Relaxed structures from a DFT study of interstitial H near the interface of Si3N4 on Si(001)

They can include metastable forms and reference structures, such as a clean host or a free molecule. Learned potentials proposed many of the starting structures, and made any amorphous part.

A periodic cell (H19N72Si163, charge -1), relaxed in r2SCAN:
254
Lattice="11.5491 0 0 0 11.5491 0 0.5542 0.4135 28.1478" pbc="T T T"
N 6.868 3.532 0.04
Si 6.567 8.95 0.035
N 11.41 5.024 0.103
N 6.564 10.639 0.13
H 0.105 5.993 0.271
N 4.04 3.937 0.481
N 4.16 0.219 0.58
Si 9.719 0.458 0.801
Si 9.928 4.553 0.98
Si 9.725 8.473 0.965
Si 2.481 3.457 1.148
Si 5.645 3.799 1.222
Si 2.549 11.519 1.236
Si 2.815 7.723 1.329
Si 5.649 11.411 1.416
Si 5.213 7.835 1.542
Si 9.967 2.367 2.224
Si 2.123 5.662 2.348
Si 9.769 6.389 2.375
Si 5.884 5.811 2.512
Si 9.633 10.204 2.487
Si 5.992 1.915 2.583
Si 2.161 9.637 2.577
Si 2.263 1.803 2.708
Si 5.716 9.674 2.933
Si 8.034 2.16 3.732
Si 0.18 6.054 3.705
Si 0.198 2.145 3.796
Si 7.873 6.051 3.775
Si 0.098 9.88 3.774
Si 3.963 5.771 3.891
Si 7.824 9.845 3.957
Si 4.142 1.928 4.059
Si 3.837 9.733 4.222
Si 0.176 4.107 5.117
Si 7.924 4.078 5.122
Si 0.161 7.923 5.149
Si 0.16 0.22 5.202
Si 7.889 0.267 5.232
Si 7.848 7.884 5.248
Si 4.04 3.926 5.305
Si 3.942 7.699 5.323
Si 3.998 0.12 5.498
Si 9.821 4.058 6.525
Si 9.802 0.177 6.61
Si 2.056 4.03 6.571
Si 6.012 4.029 6.566
Si 2.015 7.844 6.621
Si 5.923 7.835 6.604
Si 9.802 7.857 6.563
Si 2.007 0.2 6.697
Si 6.005 0.183 6.69
Si 9.802 2.149 7.926
Si 9.802 5.947 7.948
Si 5.967 2.144 7.986
Si 2.03 2.151 7.995
Si 2.045 5.93 7.969
Si 5.956 5.928 7.966
Si 2.058 9.764 7.984
Si 5.961 9.751 7.979
Si 9.796 9.766 7.963
Si 7.897 2.147 9.325
Si 3.998 2.152 9.305
Si 7.873 5.944 9.322
Si 11.702 5.93 9.349
Si 3.999 5.953 9.297
Si 7.87 9.734 9.348
Si 4.01 9.771 9.314
Si 11.677 2.149 9.36
Si 11.707 9.742 9.363
Si 4.004 0.181 10.604
Si 7.873 0.179 10.61
Si 11.705 0.173 10.637
Si 3.987 4.067 10.694
Si 7.864 4.062 10.726
Si 4.004 7.844 10.71
Si 7.855 7.814 10.749
Si 11.705 4.059 10.755
Si 11.716 7.815 10.76
Si 5.933 0.224 11.936
Si 2.093 0.201 11.969
Si 9.78 11.662 11.969
Si 2.1 4.077 12.112
Si 5.899 4.081 12.061
Si 9.782 4.067 12.1
Si 2.109 7.827 12.135
Si 5.904 7.828 12.117
Si 9.779 7.775 12.115
Si 9.785 2.048 13.265
Si 5.856 2.123 13.336
Si 2.061 9.852 13.344
Si 5.96 9.873 13.293
Si 2.134 2.097 13.367
Si 9.776 9.749 13.36
Si 2.131 5.929 13.619
Si 5.864 5.911 13.578
Si 9.79 5.912 13.604
Si 7.838 2.018 14.536
Si 11.704 2.007 14.588
Si 4.032 10.028 14.593
Si 7.848 9.744 14.693
Si 11.686 9.756 14.718
Si 4.001 2.205 14.827
Si 7.798 5.846 14.932
Si 11.749 5.903 14.998
Si 4.014 5.925 15.144
Si 7.841 11.727 15.943
Si 4.11 8.226 15.992
Si 11.615 11.705 16.012
Si 7.861 3.739 16.082
Si 11.736 3.763 16.092
Si 3.985 0.285 16.154
Si 7.757 7.87 16.16
Si 11.829 7.958 16.256
Si 3.978 3.813 16.631
H 9.611 9.786 17.132
Si 9.68 0.687 17.305
Si 9.801 3.165 17.277
Si 9.732 8.298 17.317
Si 2.347 8.666 17.418
Si 6.015 11.72 17.404
Si 1.943 11.764 17.413
Si 5.898 8.546 17.487
Si 6.171 3.232 17.663
Si 1.783 3.317 17.79
N 6.067 10.152 18.189
N 2.081 10.225 18.276
N 1.523 1.603 18.462
N 6.276 1.563 18.472
N 2.784 7.412 18.535
N 1.214 4.648 18.81
H 6.384 6.704 18.825
N 5.666 7.422 18.779
N 9.797 4.019 18.852
N 6.689 4.343 18.946
H 11.571 7.152 18.895
H 6.79 10.113 18.918
N 4.107 5.133 19.418
Si 4.187 6.84 19.436
Si 9.921 11.163 19.437
Si 1.363 7.188 19.509
N 11.112 9.891 19.469
Si 9.81 8.716 19.622
Si 8.251 4.067 19.666
Si 11.332 4.305 19.716
H 2.812 3.197 19.803
Si 1.232 10.091 19.822
Si 0.761 1.367 20.058
N 8.727 10.081 20.126
Si 6.445 1.705 20.234
Si 5.423 4.35 20.205
Si 2.558 4.638 20.187
N 10.653 0.863 20.293
H 10.033 1.649 20.461
N 1.586 8.63 20.532
N 7.874 2.61 20.61
N 0.487 2.96 20.612
N 5.18 2.754 20.742
N 1.817 6.19 20.766
N 1.586 11.513 20.816
H 3.973 10.134 20.93
N 9.282 7.768 20.995
N 8.404 5.05 21.081
H 6.104 8.651 21.08
N 4.163 7.195 21.205
N 10.951 5.101 21.255
N 6.008 0.58 21.519
Si 2.54 7.62 21.512
H 6.534 5.882 21.609
Si 8.337 9.22 21.603
N 5.828 5.162 21.686
Si 9.597 6.156 21.679
N 6.614 9.226 21.751
N 3.181 4.412 21.89
N 3.996 10.41 21.911
Si 11.273 3.525 22.017
Si 8.32 3.597 21.989
Si 4.905 1.828 22.163
Si 4.307 5.723 22.23
Si 2.663 11.494 22.222
Si 5.703 10.591 22.293
N 3.191 1.594 22.364
N 9.814 2.806 22.387
H 11.594 8.722 22.438
Si 2.551 3.144 22.847
H 11.031 11.564 22.797
N 11.305 7.968 23.051
N 2.4 8.067 23.092
N 0.849 3.069 23.194
N 8.963 9.546 23.235
N 9.284 6.421 23.42
N 8.004 3.808 23.708
N 5.45 2.051 23.834
Si 9.816 8.088 23.825
N 2.103 10.85 23.802
N 10.898 11.524 23.808
N 8.235 0.955 23.863
Si 9.129 2.423 23.896
N 4.241 5.971 23.95
Si 1.104 7.435 23.934
N 6.059 10.837 24.009
N 1.364 5.799 24.116
H 4.437 7.916 24.25
Si 9.234 11.086 24.176
Si 2.675 9.251 24.274
Si 6.597 0.896 24.447
N 3.074 3.533 24.423
H 0.606 5.281 24.549
Si 8.399 5.323 24.479
N 4.303 8.828 24.682
Si 12.013 2.761 24.817
Si 2.841 5.22 24.755
Si 0.806 11.545 24.767
N 7.058 6.298 24.911
Si 5.507 5.645 25.04
N 10.304 2.512 25.064
Si 4.474 2.806 25.086
N 1.414 8.45 25.316
Si 5.556 9.775 25.277
N 1.302 1.491 25.526
N 10.105 8.399 25.553
N 5.25 4.144 25.818
N 11.961 4.087 25.904
N 8.819 10.842 25.858
N 9.125 4.875 26.016
N 11.889 10.724 26.146
N 6.586 1.011 26.197
Si 10.324 3.716 26.246
N 3.936 1.729 26.326
N 6.995 8.84 26.29
Si 11.673 9.044 26.251
Si 8.83 9.228 26.352
N 2.823 5.356 26.506
Si 6.787 7.075 26.461
N 4.764 10.573 26.532
N 5.211 6.525 26.602
Si 2.312 1.719 26.932
Si 5.047 0.63 27.004
H 4.025 10.044 26.974
Si 8.01 11.939 27.033
Si 4.448 5.072 27.087
Si 1.428 4.58 27.161
H 10.282 3.252 27.632
Si 8.595 5.078 27.681
N 7.813 6.583 27.705
Si 12.004 11.079 27.821
N 9.039 1.329 27.908
N 2.064 3.182 27.939
H 2.984 8.32 28.049
N 11.613 9.251 28.026
N 2.042 11.886 27.993
H 7.756 2.976 28.126
H 8.412 7.309 28.085
N 8.852 9.007 28.065

A periodic cell (H19N72Si163, charge -1), relaxed in r2SCAN:
254
Lattice="11.5491 0 0 0 11.5491 0 0.5542 0.4135 28.1478" pbc="T T T"
N 6.875 3.522 0.037
N 11.417 5.027 0.086
Si 6.58 8.938 0.051
N 6.584 10.625 0.147
H 0.114 5.995 0.259
N 4.048 3.938 0.464
N 4.173 0.216 0.586
Si 9.731 0.456 0.805
Si 9.939 4.553 0.975
Si 9.734 8.463 0.977
Si 2.49 3.463 1.143
Si 5.649 3.795 1.214
Si 2.562 11.519 1.245
Si 2.822 7.725 1.328
Si 5.66 11.405 1.424
Si 5.218 7.83 1.549
Si 9.978 2.369 2.221
Si 2.131 5.664 2.344
Si 9.779 6.384 2.375
Si 5.889 5.804 2.51
Si 9.638 10.203 2.487
Si 5.997 1.915 2.58
Si 2.169 9.636 2.579
Si 2.275 1.81 2.705
Si 5.719 9.67 2.938
Si 8.04 2.166 3.724
Si 0.19 6.055 3.703
Si 0.208 2.15 3.791
Si 7.877 6.05 3.769
Si 0.103 9.883 3.77
Si 3.969 5.772 3.89
Si 7.828 9.848 3.955
Si 4.15 1.932 4.058
Si 3.841 9.733 4.226
Si 0.183 4.11 5.114
Si 7.928 4.081 5.117
Si 0.166 7.926 5.143
Si 0.165 0.226 5.194
Si 7.889 0.274 5.222
Si 7.851 7.885 5.24
Si 4.045 3.929 5.305
Si 3.946 7.699 5.323
Si 4.001 0.124 5.495
Si 9.824 4.064 6.517
Si 9.803 0.186 6.594
Si 2.06 4.033 6.568
Si 6.018 4.035 6.563
Si 2.017 7.848 6.617
Si 5.928 7.84 6.6
Si 9.804 7.861 6.551
Si 2.008 0.205 6.69
Si 6.009 0.19 6.684
Si 9.801 2.154 7.913
Si 9.804 5.954 7.936
Si 9.791 9.776 7.938
Si 2.03 2.155 7.989
Si 5.97 2.15 7.981
Si 2.045 5.934 7.963
Si 5.961 5.935 7.962
Si 2.056 9.771 7.976
Si 5.964 9.76 7.972
Si 3.999 2.159 9.296
Si 7.901 2.155 9.318
Si 11.672 2.154 9.346
Si 11.699 5.937 9.338
Si 4 5.962 9.288
Si 7.88 5.955 9.315
Si 7.877 9.747 9.336
Si 4.01 9.782 9.303
Si 11.692 9.754 9.338
Si 4.005 0.19 10.597
Si 7.879 0.188 10.604
Si 11.692 0.177 10.62
Si 3.986 4.075 10.681
Si 7.869 4.071 10.716
Si 11.695 4.063 10.739
Si 7.862 7.831 10.737
Si 11.698 7.834 10.732
Si 4.002 7.856 10.696
Si 2.079 0.21 11.944
Si 5.94 0.232 11.925
Si 5.903 4.091 12.041
Si 9.782 11.679 11.974
Si 2.089 4.085 12.086
Si 9.781 4.071 12.098
Si 5.909 7.841 12.095
Si 9.779 7.783 12.113
Si 2.087 7.863 12.095
Si 2.12 2.101 13.337
Si 5.868 2.135 13.315
Si 9.777 2.062 13.284
Si 2.067 9.874 13.333
Si 5.967 9.879 13.282
Si 9.788 9.76 13.355
Si 5.867 5.928 13.547
Si 2.09 5.968 13.548
Si 9.766 5.913 13.604
Si 7.827 2.032 14.557
Si 11.711 2.033 14.593
Si 4.041 10.06 14.585
Si 7.858 9.73 14.678
Si 11.7 9.791 14.719
Si 3.994 2.224 14.766
Si 7.777 5.799 14.945
Si 11.74 5.932 14.977
Si 3.963 5.97 15.023
Si 7.85 11.709 15.925
Si 4.105 8.232 15.952
Si 11.641 11.738 16.027
Si 4.036 0.327 16.142
Si 11.695 3.801 16.098
Si 7.77 7.843 16.136
Si 7.778 3.704 16.156
Si 11.833 7.984 16.246
Si 3.976 3.918 16.443
H 9.597 9.782 17.136
Si 9.68 0.689 17.287
Si 9.773 3.169 17.276
Si 9.732 8.294 17.314
Si 2.005 0.262 17.393
Si 5.905 8.497 17.446
Si 2.359 8.692 17.396
Si 6.067 11.684 17.429
Si 1.821 3.357 17.702
Si 6.009 3.205 17.782
N 6.062 10.089 18.172
N 2.116 10.264 18.255
N 6.4 1.45 18.525
N 1.648 1.667 18.468
N 2.773 7.46 18.559
H 4.765 3.118 18.674
H 6.344 6.585 18.732
N 5.664 7.345 18.721
N 9.822 4.002 18.875
N 6.707 4.377 18.948
N 1.334 4.553 18.936
H 11.589 7.213 18.929
H 6.76 10.043 18.923
N 3.995 5.129 19.444
Si 4.187 6.841 19.411
N 11.147 9.892 19.446
Si 9.939 11.157 19.401
Si 1.366 7.357 19.561
Si 9.841 8.713 19.624
Si 8.242 4.08 19.676
Si 11.342 4.25 19.751
Si 1.263 10.162 19.793
Si 0.809 1.38 20.033
Si 5.344 4.222 20.101
N 8.769 10.076 20.142
N 10.694 0.876 20.214
Si 6.479 1.641 20.261
Si 2.467 4.91 20.264
H 10.071 1.663 20.363
N 7.87 2.618 20.627
N 1.657 8.757 20.572
N 0.529 2.931 20.652
N 5.176 2.661 20.778
N 1.757 6.354 20.836
N 1.619 11.55 20.807
H 4.042 10.231 20.89
N 9.33 7.759 21.002
N 8.422 5.051 21.105
H 6.136 8.59 21.121
N 4.186 7.187 21.189
N 10.981 5.065 21.274
H 6.524 5.747 21.503
Si 2.611 7.736 21.539
N 6.065 0.527 21.57
N 5.784 5.062 21.599
Si 8.374 9.205 21.61
Si 9.624 6.143 21.69
N 3.094 4.369 21.806
N 6.65 9.186 21.769
N 4.02 10.385 21.9
Si 11.277 3.483 22.042
Si 8.323 3.589 21.998
Si 4.941 1.763 22.199
Si 4.324 5.682 22.178
Si 2.683 11.47 22.23
Si 5.736 10.546 22.32
N 3.216 1.558 22.391
N 9.813 2.781 22.398
H 11.622 8.756 22.485
Si 2.539 3.094 22.828
H 11.048 11.565 22.811
N 11.336 7.975 23.064
N 2.441 8.076 23.13
N 0.851 3.023 23.213
N 8.992 9.534 23.247
N 9.323 6.41 23.432
N 8.013 3.8 23.719
Si 9.845 8.078 23.838
N 2.123 10.831 23.814
N 10.918 11.515 23.821
N 8.251 0.935 23.882
N 5.473 2.009 23.859
Si 9.129 2.41 23.91
N 4.254 5.931 23.897
Si 1.133 7.424 23.939
N 6.084 10.799 24.035
N 1.385 5.781 24.086
H 4.459 7.917 24.248
Si 9.256 11.072 24.191
Si 2.693 9.242 24.328
N 3.112 3.518 24.373
Si 6.618 0.86 24.468
H 0.624 5.263 24.513
Si 8.417 5.317 24.481
Si 2.858 5.194 24.728
N 4.323 8.81 24.714
Si 12.008 2.735 24.834
Si 0.827 11.533 24.778
N 7.07 6.292 24.895
Si 5.519 5.631 25.009
N 10.302 2.499 25.081
Si 4.491 2.786 25.08
N 1.43 8.422 25.341
Si 5.578 9.754 25.31
N 1.316 1.48 25.54
N 10.122 8.386 25.568
N 5.262 4.134 25.797
N 11.969 4.081 25.894
N 8.839 10.827 25.874
N 9.136 4.875 26.02
N 6.6 0.99 26.214
N 11.916 10.707 26.154
N 3.946 1.727 26.332
Si 10.333 3.715 26.252
N 7.005 8.829 26.3
Si 11.687 9.028 26.269
Si 6.789 7.063 26.448
Si 8.844 9.213 26.365
N 2.835 5.333 26.476
N 4.769 10.565 26.546
N 5.211 6.516 26.566
Si 2.324 1.715 26.945
Si 5.054 0.625 27.012
H 4.045 10.031 27.009
Si 8.025 11.925 27.049
Si 1.436 4.577 27.149
Si 4.459 5.061 27.065
H 10.302 3.256 27.639
Si 8.6 5.072 27.683
N 7.804 6.57 27.7
Si 12.017 11.072 27.83
N 9.052 1.328 27.912
N 2.07 3.183 27.938
H 2.997 8.322 28.045
N 11.622 9.245 28.039
N 2.054 11.883 28.003
H 7.768 2.967 28.131
H 8.4 7.299 28.082
N 8.861 8.985 28.075

A periodic cell (H19N72Si163, charge -1), relaxed in r2SCAN:
254
Lattice="11.5491 0 0 0 11.5491 0 0.5542 0.4135 28.1478" pbc="T T T"
N 6.861 3.497 0.033
Si 6.556 8.923 0.041
N 11.407 4.984 0.081
H 0.061 5.973 0.184
N 6.582 10.613 0.154
N 4.031 3.892 0.472
N 4.165 0.204 0.591
Si 9.718 0.417 0.829
Si 9.928 4.516 0.965
Si 9.696 8.424 1.016
Si 2.469 3.428 1.147
Si 5.637 3.769 1.213
Si 2.557 11.487 1.249
Si 2.805 7.701 1.328
Si 5.652 11.387 1.423
Si 5.2 7.812 1.546
Si 9.967 2.341 2.224
Si 2.112 5.639 2.339
Si 9.751 6.342 2.381
Si 5.872 5.784 2.505
Si 9.606 10.176 2.512
Si 5.991 1.895 2.584
Si 2.156 9.61 2.586
Si 2.263 1.78 2.713
Si 5.705 9.651 2.939
Si 8.032 2.146 3.731
Si 0.171 6.034 3.699
Si 0.197 2.131 3.795
Si 7.856 6.022 3.775
Si 0.086 9.866 3.772
Si 3.951 5.754 3.885
Si 7.804 9.828 3.975
Si 4.14 1.917 4.059
Si 3.829 9.716 4.228
Si 0.171 4.095 5.113
Si 7.913 4.061 5.124
Si 0.153 7.908 5.14
Si 0.152 0.208 5.198
Si 7.878 0.257 5.233
Si 7.836 7.861 5.247
Si 4.033 3.915 5.303
Si 3.936 7.681 5.32
Si 3.992 0.109 5.496
Si 9.815 4.051 6.518
Si 9.796 0.172 6.603
Si 2.049 4.024 6.564
Si 6.003 4.022 6.564
Si 2.006 7.838 6.611
Si 5.914 7.826 6.602
Si 9.796 7.849 6.553
Si 1.999 0.196 6.689
Si 5.996 0.181 6.688
Si 9.796 2.146 7.917
Si 9.797 5.943 7.936
Si 2.022 2.148 7.986
Si 5.957 2.142 7.983
Si 2.036 5.927 7.957
Si 5.948 5.924 7.96
Si 5.956 9.75 7.971
Si 2.051 9.761 7.972
Si 9.79 9.762 7.95
Si 3.988 2.156 9.295
Si 7.891 2.151 9.313
Si 11.67 2.153 9.349
Si 7.869 5.95 9.306
Si 11.695 5.935 9.336
Si 3.988 5.958 9.282
Si 7.867 9.742 9.335
Si 11.701 9.748 9.349
Si 4.003 9.776 9.301
Si 3.999 0.187 10.592
Si 7.873 0.188 10.599
Si 11.699 0.179 10.625
Si 3.976 4.076 10.675
Si 7.86 4.071 10.706
Si 11.698 4.067 10.739
Si 7.85 7.823 10.73
Si 11.708 7.823 10.743
Si 3.995 7.851 10.691
Si 5.931 0.234 11.918
Si 2.087 0.213 11.956
Si 5.893 4.098 12.031
Si 9.78 11.683 11.963
Si 2.093 4.092 12.093
Si 9.775 4.086 12.079
Si 2.102 7.844 12.115
Si 5.897 7.839 12.09
Si 9.771 7.797 12.094
Si 2.132 2.117 13.348
Si 5.861 2.145 13.301
Si 9.789 2.078 13.254
Si 9.769 9.768 13.346
Si 2.054 9.866 13.329
Si 5.953 9.88 13.269
Si 5.863 5.926 13.546
Si 2.124 5.948 13.593
Si 9.776 5.936 13.575
Si 7.834 2.05 14.511
Si 11.71 2.049 14.581
Si 4.028 10.039 14.57
Si 7.836 9.754 14.671
Si 11.68 9.785 14.703
Si 4.012 2.222 14.787
Si 7.79 5.866 14.907
Si 11.734 5.952 14.958
Si 4.015 5.95 15.103
Si 7.813 11.75 15.895
Si 4.113 8.238 15.971
Si 11.601 11.741 15.988
Si 3.994 0.307 16.116
Si 7.862 3.768 16.064
Si 11.711 3.834 16.068
Si 7.749 7.882 16.141
Si 11.817 7.985 16.236
Si 3.997 3.851 16.565
H 9.582 9.787 17.115
Si 1.953 0.266 17.348
Si 9.643 0.697 17.255
Si 9.801 3.191 17.264
Si 9.718 8.301 17.306
Si 2.339 8.688 17.375
Si 6.009 11.749 17.383
Si 5.898 8.57 17.468
Si 6.177 3.27 17.646
Si 1.805 3.385 17.7
N 6.078 10.177 18.156
N 2.054 10.256 18.188
N 6.276 1.601 18.443
N 1.571 1.71 18.376
N 2.763 7.495 18.57
N 9.834 4.066 18.834
H 6.363 6.717 18.805
N 5.658 7.451 18.771
N 6.686 4.401 18.927
N 1.362 4.585 18.937
H 11.595 7.234 18.913
H 6.779 10.139 18.906
N 4.051 5.179 19.442
Si 4.176 6.92 19.447
N 11.088 9.9 19.399
Si 9.872 11.152 19.362
Si 8.264 4.109 19.644
Si 1.355 7.398 19.578
Si 9.798 8.713 19.618
Si 11.351 4.299 19.75
Si 1.195 10.172 19.729
H 3.927 0.499 19.868
Si 0.688 1.416 19.916
N 10.596 0.915 20.121
N 8.725 10.073 20.124
Si 6.475 1.73 20.204
Si 5.426 4.404 20.197
H 9.954 1.675 20.326
Si 2.496 4.972 20.263
N 7.92 2.625 20.543
N 0.488 2.941 20.6
N 1.605 8.805 20.576
N 1.527 11.617 20.61
N 5.256 2.815 20.746
N 1.748 6.395 20.842
N 9.304 7.764 20.995
H 6.149 8.748 20.98
N 8.425 5.052 21.077
Si 3.172 11.818 21.119
N 4.134 7.253 21.215
N 10.974 5.072 21.279
N 6.052 0.608 21.502
H 6.512 5.96 21.617
Si 2.561 7.819 21.593
Si 8.351 9.221 21.626
N 5.808 5.236 21.66
Si 9.619 6.155 21.693
N 6.623 9.242 21.736
N 3.111 4.432 21.798
Si 11.278 3.461 22.025
Si 8.355 3.579 21.959
N 3.978 10.517 21.953
N 3.272 1.655 22.156
Si 4.999 1.879 22.18
Si 4.285 5.769 22.218
Si 5.69 10.603 22.276
N 9.815 2.747 22.363
H 11.628 8.789 22.614
Si 2.545 3.093 22.757
H 3.428 10.463 22.832
H 11.154 11.467 22.875
N 11.324 7.951 23.099
N 0.862 2.988 23.178
N 2.414 8.091 23.204
N 8.986 9.515 23.251
N 9.296 6.398 23.423
N 8.012 3.782 23.67
N 5.48 1.997 23.848
N 8.259 0.902 23.867
Si 9.121 2.381 23.879
N 4.233 5.908 23.93
Si 9.829 8.058 23.865
N 10.978 11.439 23.878
N 1.383 5.724 24.042
Si 1.114 7.377 23.986
N 6.078 10.778 24.011
Si 9.296 11.05 24.208
N 3.115 3.462 24.322
H 4.492 7.839 24.313
N 2.283 10.722 24.301
Si 6.623 0.824 24.464
H 0.621 5.203 24.465
Si 8.398 5.293 24.467
Si 2.676 9.152 24.554
Si 2.837 5.135 24.718
Si 12.013 2.673 24.811
N 4.342 8.708 24.809
N 7.051 6.261 24.895
Si 0.901 11.416 24.89
N 10.297 2.48 25.038
Si 5.506 5.593 25.029
Si 4.472 2.742 25.075
Si 5.572 9.731 25.299
N 1.379 8.236 25.474
N 1.264 1.442 25.601
N 10.079 8.339 25.595
N 5.245 4.087 25.793
N 11.969 4.042 25.866
N 8.814 10.804 25.875
N 9.12 4.835 26
N 6.6 0.98 26.208
Si 10.332 3.684 26.218
N 11.795 10.642 26.243
N 3.929 1.697 26.337
N 7.001 8.8 26.308
Si 11.654 8.951 26.342
Si 8.823 9.193 26.378
N 2.825 5.261 26.464
Si 6.779 7.035 26.456
N 5.213 6.456 26.594
N 4.82 10.534 26.577
H 4.007 10.057 26.943
Si 5.052 0.605 27.009
Si 2.301 1.668 26.958
Si 8.023 11.906 27.048
Si 1.419 4.525 27.139
Si 4.446 5.005 27.068
H 10.29 3.223 27.606
Si 8.592 5.038 27.669
N 7.808 6.541 27.698
N 9.057 1.299 27.918
Si 11.994 11.004 27.889
N 2.047 3.144 27.956
H 2.982 8.304 28.047
N 2.038 11.836 28.024
H 7.75 2.941 28.127
H 8.407 7.274 28.069
N 8.841 8.967 28.094
N 11.617 9.158 28.124
